Relaxed structures from a DFT study of these cases:
- an O vacancy with added N near the interface of amorphous Al2O3 on amorphous InGaZn4O7
- an O vacancy near the interface of amorphous Al2O3 on amorphous InGaZn4O7

They can include metastable forms and reference structures, such as a clean host or a free molecule. Learned potentials proposed many of the starting structures, and made any amorphous part.

A periodic cell (Al52Ga11In11NO154Zn44, net moment 1 μB), relaxed in HSE06:
273
Lattice="11 0 0 0 11 0 0 0 25.5228" pbc="T T T"
Al 3.624 1.345 0.03
Zn 3.574 4.391 0.035
Zn 0.562 1.343 0.181
O 5.521 3.883 0.162
O 8.566 7.761 0.165
Al 10.697 4.588 0.326
Zn 2.243 6.977 0.359
Zn 10.522 7.907 0.419
Zn 5.094 8.634 0.362
Ga 6.648 0.499 0.497
O 7.009 9.731 0.562
In 7.58 5.827 0.66
O 3.205 8.843 0.765
Zn 8.62 2.298 1.411
O 3 5.614 1.418
O 6.013 7.203 1.413
O 3.96 1.859 1.688
O 10.436 1.557 1.818
O 6.871 1.364 2.1
O 7.771 3.983 2.054
O 10.875 4.479 2.107
O 0.871 7.603 2.087
In 7.748 8.454 2.101
In 5.719 3.198 2.261
Zn 4.464 6.525 2.374
O 8.655 6.587 2.542
Zn 1.367 5.702 2.565
Zn 2.368 8.904 2.603
Zn 10.716 10.899 2.787
O 9.537 9.36 2.936
Ga 3.055 0.964 3.045
O 1.679 10.686 3.035
Zn 0.331 2.797 3.151
O 4.865 4.874 3.302
Zn 10.488 7.695 3.529
In 8.93 4.826 3.635
O 3.793 7.917 3.614
O 6.957 9.589 3.62
O 4.398 0.02 3.845
O 2.177 2.45 3.786
Zn 6.304 0.651 3.855
O 5.547 2.547 4.358
O 1.955 5.466 4.441
Zn 5.291 8.944 4.429
In 3.431 3.86 4.635
Ga 8.635 10.01 4.581
O 10.2 3.398 4.676
O 10.267 0.16 4.775
Zn 5.748 5.712 4.83
O 0.913 8.377 4.859
O 9.954 6.305 5.01
Zn 2.601 7.319 5.071
Zn 1.008 10.32 5.179
O 7.573 5.018 5.279
O 7.669 0.424 5.352
O 6.335 7.369 5.539
Zn 4.245 0.46 5.734
In 0.377 4.832 5.727
O 8.913 8.625 5.761
Zn 9.404 1.538 5.938
Ga 8.109 6.863 5.895
O 4.631 4.64 6.084
O 2.392 0.21 6.207
In 6.432 3.223 6.188
O 5.097 9.743 6.189
In 10.726 7.933 6.587
O 1.785 3.572 6.657
O 3.224 7.737 6.846
Zn 6.627 10.817 6.911
O 5.354 1.461 7.022
Zn 1.495 1.648 7.028
O 8.171 2.458 7.15
Zn 5.293 8.132 7.211
O 0.543 6.156 7.411
O 0.713 9.46 7.497
Zn 2.733 9.587 7.472
O 10.677 1.467 7.599
O 8.725 6.914 7.715
Zn 4.671 5.125 7.976
O 6.241 4.052 8.197
Zn 2.307 6.782 8.231
Ga 1.947 3.82 8.512
O 5.596 6.775 8.515
O 6.766 9.692 8.464
Zn 4.226 1.185 8.586
Zn 9.686 2.864 8.559
Zn 0.014 10.829 8.649
Zn 6.981 2.375 8.807
Zn 7.298 5.644 8.833
O 2.529 2.102 8.877
O 3.826 10.3 8.932
Zn 10.232 5.724 8.953
O 3.085 5.111 9.088
In 8.312 8.525 9.117
O 0.373 4.002 9.411
O 8.767 4.479 9.358
O 9.487 10.129 9.708
O 5.673 1.419 9.942
O 2.353 7.735 9.853
O 8.541 2.057 10.095
Zn 5.703 10.252 10.103
O 10.455 7.116 10.274
O 1.155 10.947 10.255
O 7.539 7.114 10.399
Zn 5.502 7.244 10.396
In 2.839 9.602 10.697
Ga 8.553 0.381 10.83
In 2.123 1.668 10.969
Ga 8.398 3.696 11.125
Ga 1.094 7.249 11.065
Zn 3.435 5.061 11.228
O 4.761 8.85 11.251
Ga 5.383 2.486 11.403
O 6.58 3.918 11.411
Zn 0.383 4.389 11.377
Zn 10.768 9.948 11.398
O 7.16 10.414 11.402
O 3.661 3.136 11.454
Zn 8.974 6.957 11.721
O 3.455 0.297 11.837
O 9.586 4.937 11.856
N 4.948 6.063 11.885
O 1.201 8.799 12.045
O 0.716 2.649 12.149
O 1.689 5.751 12.055
O 9.783 0.412 12.178
O 9.418 8.646 12.657
O 8.465 2.632 12.9
Zn 6.446 5.322 12.881
Zn 4.808 7.914 12.982
Zn 7.782 9.611 13.04
O 5.614 1.647 13.145
Ga 10.191 1.961 13.12
Al 4.107 0.534 13.424
O 8.019 6.24 13.645
Zn 0.038 8.575 13.696
Zn 9.685 5.287 13.804
O 3.073 7.519 13.861
Al 2.038 6.066 14.025
Ga 7.127 2.404 14.129
Zn 1.569 2.699 14.144
Zn 4.327 3.235 14.129
O 6.38 8.348 14.122
O 2.748 4.423 14.24
O 0.257 6.675 14.242
O 3.182 1.654 14.308
O 4.255 9.981 14.338
O 0.201 1.245 14.421
O 10.562 3.742 14.405
O 6.211 4.047 14.388
O 7.234 10.663 14.625
O 1.271 9.623 14.837
Al 2.886 8.906 14.938
Al 7.592 7.324 14.996
Al 5.815 9.781 15.271
Al 0.398 0 15.556
O 7.82 1.893 15.787
O 9.061 7.83 15.864
Al 8.158 0.188 15.999
O 4.363 5.681 16.024
O 1.854 6.016 15.991
O 9.742 10.423 15.968
Al 10.78 3.782 16.121
Al 5.915 4.775 16.086
Al 0.219 6.713 16.063
O 4.596 3.238 16.187
Al 2.975 4.436 16.157
O 6.82 6.382 16.241
O 1.509 3.262 16.272
O 5.344 0.162 16.57
O 10.131 5.428 16.603
O 3.204 8.409 16.586
O 6.385 8.905 16.709
O 7.415 4.166 17.003
Al 9.757 8.968 16.979
O 0.934 0.541 17.058
Al 4.854 1.778 17.133
O 0.356 8.195 17.071
O 9.865 2.888 17.257
Al 3.522 6.487 17.412
Al 1.635 2.002 17.538
Al 7.98 2.543 17.536
Al 8.577 5.369 17.558
O 7.756 0.007 17.737
Al 6.434 7.456 17.799
Al 1.947 8.654 17.827
O 3.075 4.731 17.942
O 3.299 1.531 17.957
Al 6.101 10.243 17.987
O 6.185 2.338 18.218
O 5.035 6.559 18.442
O 7.796 6.599 18.574
O 2.434 7.2 18.628
O 9.504 9.432 18.676
O 2.23 10.032 18.843
O 1.108 2.939 18.934
O 8.807 1.9 19.093
Al 10.214 3.076 19.109
O 9.187 4.58 19.112
O 5.997 8.818 19.083
Al 8.956 0.14 19.245
O 5.103 0.131 19.329
Al 3.342 0.334 19.257
Al 2.52 4.184 19.494
Al 5.753 3.1 19.728
O 3.958 3.111 20.11
O 6.463 4.694 20.06
O 1.149 5.294 20.073
Al 5.201 5.932 20.082
Al 10.018 8.506 20.071
Al 8.191 5.629 20.157
O 0.743 8.409 20.157
O 10.686 0.252 20.265
Al 2.041 6.959 20.334
Al 1.192 10.143 20.425
O 9.342 7.001 20.471
O 3.581 5.578 20.639
Al 5.057 8.64 20.572
O 7.769 10.809 20.559
O 2.458 0.416 20.791
Al 6.118 0.345 20.866
O 10.543 3.028 20.946
O 3.329 8.331 20.977
O 5.916 2.068 21.15
O 5.867 7.155 21.192
Al 0.579 4.362 21.423
O 9.531 9.191 21.648
Al 10.757 1.427 21.669
O 5.31 9.985 21.659
Al 4.27 2.631 21.848
O 2.196 3.762 22.04
O 8.379 5.552 22.026
O 1.847 6.638 22.137
Al 9.036 7.298 22.192
Al 8.419 10.49 22.227
O 0.956 10.079 22.361
O 9.246 1.13 22.525
Al 3.292 5.333 22.506
Al 2.358 0.321 22.581
Al 2.991 8.064 22.744
O 3.969 1.148 22.769
O 4.723 4.079 22.819
O 1.079 1.619 22.929
O 6.848 0.324 22.988
O 10.792 4.819 22.957
O 7.641 7.934 23.008
Al 5.985 7.214 23.082
O 4.223 6.822 23.161
Al 8.963 4.588 23.34
O 10.446 7.494 23.269
O 7.565 3.381 23.399
Al 10.624 9.308 23.366
Al 5.076 10.564 23.381
Al 7.908 1.661 23.544
O 3.267 9.845 23.478
Al 0.83 6.357 23.647
Al 1.655 3.268 23.765
O 8.973 9.947 23.891
Al 6.05 4.216 24.002
O 2.285 5.09 24.081
O 5.761 8.866 24.082
O 6.547 5.877 24.213
O 1.948 7.869 24.21
Al 7.706 8.891 24.547
O 3.02 2.735 24.758
Al 2.125 9.571 24.992
O 5.053 0.41 25.075
O 0.398 3.167 25.085
O 9.083 4.745 25.119
O 0.306 9.535 25.075
O 8.019 1.473 25.267
O 0.353 6.155 25.413
O 2.179 0.32 25.488

A periodic cell (Al52Ga11In11NO154Zn44, charge -1), relaxed in HSE06:
273
Lattice="11 0 0 0 11 0 0 0 25.5228" pbc="T T T"
Al 3.619 1.35 0.016
Zn 3.565 4.4 0.038
Zn 0.557 1.341 0.193
O 5.518 3.897 0.163
O 8.558 7.755 0.156
Al 10.687 4.588 0.332
Zn 2.219 6.993 0.38
Zn 10.511 7.911 0.438
Zn 5.083 8.629 0.356
Ga 6.64 0.495 0.496
O 7.002 9.727 0.552
In 7.568 5.818 0.664
O 3.199 8.849 0.759
Zn 8.614 2.284 1.423
O 2.987 5.618 1.417
O 5.998 7.199 1.403
O 3.954 1.86 1.675
O 10.429 1.551 1.82
O 6.859 1.359 2.098
O 7.769 3.969 2.059
O 10.864 4.478 2.115
O 0.867 7.601 2.091
In 7.742 8.447 2.09
In 5.711 3.196 2.261
Zn 4.453 6.524 2.377
O 8.626 6.573 2.53
Zn 1.36 5.699 2.579
Zn 2.366 8.917 2.611
Zn 10.748 10.884 2.797
O 9.535 9.362 2.901
O 1.688 10.701 2.934
Ga 3.046 0.965 3.035
Zn 0.329 2.785 3.15
O 4.853 4.872 3.298
Zn 10.485 7.711 3.549
In 8.935 4.821 3.634
O 3.783 7.918 3.61
O 6.943 9.591 3.593
O 4.386 0.022 3.839
O 2.175 2.456 3.778
Zn 6.281 0.656 3.856
O 5.546 2.558 4.351
O 1.964 5.459 4.442
Zn 5.298 8.922 4.428
Ga 8.617 10.015 4.545
O 10.195 3.368 4.682
In 3.434 3.846 4.655
O 10.25 0.154 4.76
Zn 5.741 5.696 4.826
O 0.892 8.361 4.872
O 9.98 6.264 4.983
Zn 2.588 7.324 5.07
O 7.666 0.433 5.322
O 7.577 5.024 5.278
Zn 0.889 10.276 5.361
O 6.31 7.362 5.524
Zn 4.223 0.42 5.737
In 0.389 4.807 5.724
O 8.917 8.586 5.658
Zn 9.406 1.563 5.91
Ga 8.079 6.864 5.881
O 4.644 4.632 6.094
O 2.375 0.197 6.203
In 6.426 3.211 6.202
O 5.137 9.743 6.174
O 1.818 3.571 6.647
In 10.68 7.868 6.603
O 3.218 7.755 6.837
Zn 6.64 10.848 6.904
O 5.338 1.46 6.99
Zn 1.533 1.656 7.045
O 8.164 2.432 7.149
Zn 5.289 8.159 7.236
O 0.556 6.123 7.413
O 0.639 9.493 7.404
Zn 2.686 9.572 7.492
O 10.696 1.473 7.566
O 8.776 6.96 7.673
Zn 4.706 5.142 7.992
O 6.263 4.049 8.204
Zn 2.335 6.762 8.222
O 6.8 9.72 8.45
Zn 9.713 2.854 8.543
Ga 1.986 3.831 8.514
O 5.636 6.793 8.509
Zn 4.243 1.166 8.575
Zn 0.021 10.845 8.644
Zn 7.009 2.388 8.846
O 2.557 2.109 8.865
Zn 7.312 5.636 8.881
O 3.806 10.299 8.882
Zn 10.274 5.701 8.986
O 3.11 5.129 9.07
In 8.32 8.533 9.119
O 8.8 4.463 9.332
O 0.412 3.982 9.421
O 9.521 10.117 9.704
O 2.295 7.798 9.788
O 5.691 1.38 9.924
O 8.606 2.032 10.079
Zn 5.748 10.238 10.114
O 1.183 10.95 10.223
O 10.478 7.1 10.289
O 7.589 7.097 10.372
Zn 5.514 7.183 10.445
In 2.889 9.606 10.692
Ga 8.607 0.369 10.844
In 2.137 1.673 10.96
Ga 8.449 3.655 11.125
Ga 1.126 7.252 11.063
O 4.798 8.89 11.2
Zn 3.551 5.081 11.341
Ga 5.4 2.445 11.394
O 6.643 3.808 11.359
Zn 0.431 4.394 11.392
Zn 10.811 9.934 11.381
O 7.214 10.412 11.406
O 3.686 3.126 11.453
Zn 8.991 6.952 11.73
O 3.448 0.309 11.849
O 9.615 4.909 11.847
N 4.969 6.134 11.971
O 1.228 8.802 12.047
O 1.698 5.766 12.071
O 9.859 0.411 12.165
O 0.744 2.648 12.163
O 9.432 8.644 12.663
Zn 6.445 5.303 12.785
O 8.496 2.598 12.914
Zn 4.751 7.765 12.97
Zn 7.758 9.564 13.043
O 5.628 1.623 13.143
Ga 10.221 1.953 13.126
Al 4.109 0.545 13.434
O 8.036 6.228 13.63
Zn 0.062 8.579 13.694
Zn 9.694 5.288 13.799
O 2.996 7.565 13.915
Al 2.035 6.086 14.028
Ga 7.133 2.394 14.12
Zn 4.339 3.275 14.09
O 6.375 8.351 14.123
Zn 1.581 2.718 14.15
O 3.201 1.689 14.307
O 2.744 4.443 14.257
O 0.255 6.679 14.27
O 10.588 3.764 14.409
O 6.227 4.038 14.369
O 4.238 10.011 14.366
O 0.205 1.274 14.461
O 7.232 10.66 14.626
O 1.252 9.652 14.862
Al 7.585 7.311 14.97
Al 2.872 8.946 14.963
Al 5.809 9.767 15.249
Al 0.382 0.018 15.584
O 7.817 1.892 15.795
O 9.025 7.846 15.874
Al 8.138 0.186 16.005
O 4.37 5.692 16.031
O 1.865 6.021 16.035
O 9.73 10.438 15.988
Al 10.784 3.796 16.125
Al 5.917 4.775 16.059
Al 0.232 6.712 16.082
O 4.597 3.252 16.182
Al 2.988 4.438 16.164
O 6.838 6.376 16.244
O 1.512 3.273 16.288
O 5.343 0.179 16.571
O 10.125 5.439 16.613
O 3.19 8.432 16.611
O 6.332 8.905 16.713
O 7.407 4.167 16.998
Al 9.741 8.971 16.979
O 0.919 0.552 17.09
Al 4.85 1.79 17.124
O 0.34 8.198 17.084
O 9.868 2.896 17.257
Al 3.498 6.5 17.4
Al 1.63 2.015 17.548
Al 7.977 2.553 17.529
Al 8.551 5.391 17.539
O 7.741 10.993 17.745
Al 6.417 7.462 17.794
Al 1.93 8.662 17.841
O 3.295 1.541 17.959
O 3.087 4.73 17.954
Al 6.078 10.245 17.978
O 6.179 2.341 18.221
O 5.012 6.584 18.446
O 7.774 6.605 18.581
O 2.414 7.202 18.634
O 9.5 9.436 18.681
O 1.102 2.948 18.948
O 2.217 10.039 18.858
O 8.803 1.899 19.084
Al 10.203 3.086 19.103
O 9.168 4.585 19.101
O 6.002 8.829 19.093
Al 8.942 0.139 19.238
O 5.087 0.132 19.332
Al 3.329 0.344 19.261
Al 2.515 4.191 19.5
Al 5.741 3.102 19.726
O 3.948 3.107 20.119
O 6.447 4.696 20.06
O 1.138 5.301 20.078
Al 8.18 5.633 20.15
Al 5.188 5.937 20.074
Al 10.012 8.509 20.073
O 0.737 8.416 20.172
O 10.679 0.256 20.275
Al 2.031 6.962 20.338
Al 1.183 10.151 20.436
O 9.337 7.002 20.468
O 3.573 5.577 20.642
Al 5.052 8.642 20.57
O 7.765 10.817 20.563
O 2.451 0.422 20.803
Al 6.109 0.343 20.854
O 10.524 3.036 20.946
O 3.326 8.329 20.98
O 5.91 2.066 21.151
O 5.857 7.154 21.192
Al 0.568 4.364 21.424
O 9.523 9.192 21.65
Al 10.745 1.436 21.669
O 5.308 9.987 21.658
Al 4.267 2.627 21.852
O 2.184 3.768 22.041
O 8.374 5.551 22.022
O 1.841 6.641 22.14
Al 9.031 7.298 22.189
Al 8.413 10.493 22.229
O 0.948 10.084 22.375
O 9.239 1.134 22.531
Al 3.282 5.332 22.506
Al 2.347 0.326 22.594
Al 2.988 8.061 22.747
O 3.962 1.149 22.778
O 4.715 4.077 22.82
O 1.067 1.63 22.926
O 6.844 0.321 22.997
O 10.784 4.817 22.962
O 7.635 7.935 23.002
Al 5.98 7.212 23.077
O 4.218 6.816 23.163
Al 8.953 4.59 23.341
O 10.441 7.492 23.267
O 7.556 3.381 23.399
Al 10.617 9.306 23.372
Al 5.072 10.56 23.379
Al 7.899 1.661 23.549
O 3.266 9.837 23.472
Al 0.825 6.359 23.654
Al 1.645 3.273 23.767
O 8.967 9.946 23.892
Al 6.043 4.219 24.001
O 2.274 5.093 24.082
O 5.755 8.861 24.077
O 6.546 5.876 24.205
O 1.942 7.866 24.213
Al 7.7 8.888 24.543
O 3.019 2.748 24.753
Al 2.119 9.571 24.986
O 5.047 0.408 25.072
O 0.396 3.169 25.096
O 9.075 4.742 25.12
O 0.299 9.529 25.08
O 8.011 1.474 25.27
O 2.171 0.331 25.43
O 0.339 6.156 25.417

A periodic cell (Al52Ga11In11NO154Zn44, charge +1, net moment 2 μB), relaxed in HSE06:
273
Lattice="11 0 0 0 11 0 0 0 25.5228" pbc="T T T"
Al 3.635 1.344 0.025
Zn 3.59 4.38 0.037
Zn 0.57 1.339 0.164
O 5.531 3.876 0.158
O 8.579 7.766 0.173
Al 10.705 4.59 0.32
Zn 2.289 6.942 0.306
Zn 10.539 7.907 0.41
Zn 5.106 8.639 0.361
Ga 6.661 0.499 0.493
O 7.018 9.731 0.57
In 7.591 5.835 0.652
O 3.213 8.827 0.757
Zn 8.633 2.305 1.395
O 3.012 5.609 1.42
O 6.026 7.207 1.418
O 3.978 1.859 1.685
O 10.445 1.558 1.811
O 7.782 3.986 2.045
O 6.89 1.358 2.102
O 10.88 4.482 2.102
O 0.864 7.608 2.094
In 7.753 8.456 2.108
In 5.741 3.191 2.248
Zn 4.477 6.524 2.366
Zn 1.367 5.713 2.543
O 8.67 6.594 2.556
Zn 2.368 8.887 2.576
Zn 10.69 10.903 2.772
Ga 3.071 0.961 3.026
O 9.535 9.357 2.97
O 1.683 10.683 3.03
Zn 0.339 2.803 3.14
O 4.885 4.867 3.29
Zn 10.488 7.683 3.52
In 8.937 4.824 3.625
O 3.798 7.914 3.609
O 6.964 9.581 3.645
O 4.403 0.012 3.847
O 2.184 2.435 3.787
Zn 6.326 0.64 3.851
O 5.564 2.528 4.353
O 1.953 5.467 4.432
Zn 5.274 8.963 4.417
In 3.437 3.867 4.591
Ga 8.648 9.993 4.614
O 10.213 3.415 4.666
O 10.283 0.158 4.786
Zn 5.773 5.706 4.814
O 0.938 8.402 4.861
O 9.947 6.335 5.028
Zn 2.613 7.309 5.06
Zn 1.081 10.358 5.054
O 7.585 5.002 5.279
O 7.669 0.397 5.388
O 6.361 7.358 5.544
Zn 4.252 0.474 5.727
In 0.375 4.842 5.719
O 8.921 8.644 5.849
Ga 8.138 6.852 5.907
Zn 9.401 1.503 5.961
O 4.629 4.631 6.054
O 2.393 0.189 6.219
In 6.445 3.21 6.166
O 5.054 9.723 6.204
In 10.777 7.98 6.575
O 1.755 3.555 6.661
O 3.236 7.701 6.846
Zn 6.61 10.76 6.922
O 5.365 1.436 7.037
Zn 1.469 1.63 7.004
O 8.185 2.466 7.149
Zn 5.295 8.068 7.162
O 0.525 6.166 7.408
Zn 2.787 9.575 7.452
O 10.672 1.431 7.626
O 0.788 9.361 7.663
O 8.667 6.858 7.751
Zn 4.636 5.083 7.936
O 6.217 4.029 8.177
Zn 2.264 6.807 8.232
Ga 1.91 3.797 8.503
O 5.56 6.724 8.513
O 6.747 9.623 8.483
Zn 4.208 1.195 8.582
Zn 9.679 2.846 8.567
Zn 0.03 10.802 8.673
Zn 6.973 2.358 8.781
Zn 7.28 5.604 8.796
O 2.517 2.094 8.895
Zn 10.204 5.723 8.931
O 3.853 10.285 8.978
O 3.059 5.096 9.064
In 8.341 8.492 9.121
O 0.347 4.007 9.408
O 8.749 4.465 9.367
O 9.466 10.127 9.719
O 5.657 1.447 9.944
O 2.387 7.671 9.904
O 8.507 2.05 10.099
Zn 5.676 10.3 10.076
O 10.411 7.133 10.252
Zn 5.541 7.406 10.271
O 1.147 10.954 10.3
O 7.485 7.101 10.431
In 2.797 9.584 10.698
Ga 8.509 0.37 10.824
In 2.14 1.67 10.992
Ga 8.387 3.699 11.119
Zn 3.349 5.093 11.085
Ga 1.048 7.248 11.062
O 4.73 8.741 11.297
Ga 5.376 2.517 11.403
O 6.561 3.97 11.407
Zn 0.358 4.379 11.376
Zn 10.739 9.971 11.425
O 7.104 10.403 11.394
O 3.662 3.191 11.453
Zn 8.959 6.966 11.733
O 3.506 0.273 11.805
O 9.569 4.953 11.858
O 1.672 5.749 12.037
N 4.893 6.038 11.965
O 1.173 8.796 12.038
O 0.698 2.64 12.137
O 9.713 0.411 12.198
O 9.402 8.659 12.651
O 8.447 2.664 12.895
Zn 6.54 5.313 12.892
Zn 7.781 9.64 13.044
O 5.611 1.666 13.136
Ga 10.169 1.965 13.118
Zn 4.786 7.982 13.081
Al 4.12 0.528 13.409
O 8.036 6.268 13.653
Zn 0.016 8.582 13.704
Zn 9.702 5.293 13.809
O 3.053 7.518 13.871
Al 2.016 6.063 14.04
Ga 7.119 2.416 14.136
Zn 1.55 2.7 14.149
Zn 4.313 3.226 14.139
O 6.389 8.36 14.135
O 2.747 4.428 14.227
O 0.24 6.681 14.228
O 3.163 1.645 14.255
O 4.257 9.968 14.328
O 0.19 1.235 14.401
O 10.561 3.735 14.401
O 6.198 4.069 14.377
O 7.223 10.684 14.622
O 1.259 9.626 14.828
Al 7.602 7.342 15.019
Al 2.865 8.909 14.956
Al 5.817 9.799 15.294
Al 0.387 0.003 15.552
O 7.818 1.906 15.782
O 9.093 7.823 15.86
Al 8.156 0.2 15.999
O 4.351 5.685 16.02
O 1.823 6.006 15.972
O 9.732 10.422 15.96
Al 10.778 3.782 16.123
Al 5.909 4.786 16.092
Al 0.192 6.725 16.06
O 4.596 3.234 16.175
Al 2.961 4.446 16.155
O 6.806 6.395 16.236
O 1.509 3.256 16.262
O 5.341 0.161 16.573
O 10.122 5.424 16.593
O 3.204 8.412 16.592
O 6.427 8.918 16.712
O 0.932 0.544 17.047
O 7.413 4.173 16.998
Al 9.762 8.976 16.986
Al 4.856 1.783 17.142
O 0.361 8.201 17.072
O 9.862 2.887 17.257
Al 3.538 6.484 17.429
Al 1.636 2 17.538
Al 7.978 2.547 17.544
Al 8.584 5.361 17.568
O 7.76 0.035 17.738
Al 6.442 7.463 17.807
Al 1.947 8.654 17.842
O 3.073 4.732 17.936
O 3.3 1.533 17.955
Al 6.114 10.256 18.001
O 6.185 2.35 18.217
O 5.049 6.551 18.442
O 7.806 6.603 18.567
O 2.443 7.197 18.63
O 9.499 9.441 18.676
O 2.238 10.041 18.842
O 1.109 2.943 18.927
O 8.806 1.911 19.103
Al 10.218 3.078 19.115
O 9.194 4.582 19.115
O 5.988 8.82 19.078
O 5.113 0.144 19.332
Al 8.963 0.152 19.253
Al 3.351 0.34 19.262
Al 2.525 4.185 19.493
Al 5.759 3.106 19.734
O 3.961 3.115 20.108
O 6.472 4.699 20.062
O 1.155 5.293 20.072
Al 5.21 5.934 20.091
O 0.748 8.415 20.142
Al 10.021 8.513 20.07
Al 8.198 5.633 20.162
O 10.691 0.258 20.262
Al 2.045 6.958 20.336
Al 1.197 10.148 20.424
O 9.344 7.008 20.47
O 3.588 5.582 20.64
Al 5.057 8.645 20.575
O 7.771 10.809 20.558
O 2.462 0.424 20.791
Al 6.125 0.353 20.881
O 10.555 3.03 20.949
O 3.329 8.335 20.974
O 5.919 2.077 21.156
O 5.872 7.163 21.194
Al 0.589 4.364 21.425
O 9.538 9.195 21.649
Al 10.764 1.428 21.672
O 5.309 9.99 21.659
Al 4.269 2.638 21.851
O 2.205 3.764 22.045
O 8.387 5.556 22.026
O 1.85 6.638 22.135
Al 9.04 7.303 22.192
Al 8.424 10.492 22.227
O 0.962 10.08 22.356
O 9.252 1.131 22.522
Al 3.3 5.339 22.509
Al 2.365 0.323 22.579
Al 2.993 8.072 22.74
O 3.973 1.152 22.773
O 4.728 4.086 22.82
O 1.084 1.618 22.936
O 6.851 0.33 22.979
O 10.802 4.823 22.958
O 7.647 7.936 23.012
Al 5.99 7.221 23.085
O 4.226 6.832 23.163
Al 8.972 4.589 23.337
O 10.448 7.499 23.272
O 7.574 3.386 23.396
Al 10.63 9.315 23.364
Al 5.08 10.566 23.382
Al 7.912 1.666 23.537
O 3.271 9.85 23.48
Al 0.828 6.361 23.64
Al 1.661 3.269 23.767
O 8.977 9.952 23.892
Al 6.059 4.219 23.998
O 2.298 5.097 24.088
O 5.771 8.873 24.084
O 6.547 5.882 24.218
O 1.944 7.877 24.201
Al 7.717 8.893 24.55
O 3.022 2.733 24.762
Al 2.131 9.572 24.993
O 5.064 0.409 25.076
O 0.402 3.167 25.084
O 9.092 4.752 25.116
O 0.312 9.546 25.075
O 8.025 1.476 25.26
O 0.368 6.157 25.413
O 2.193 0.315 25.509
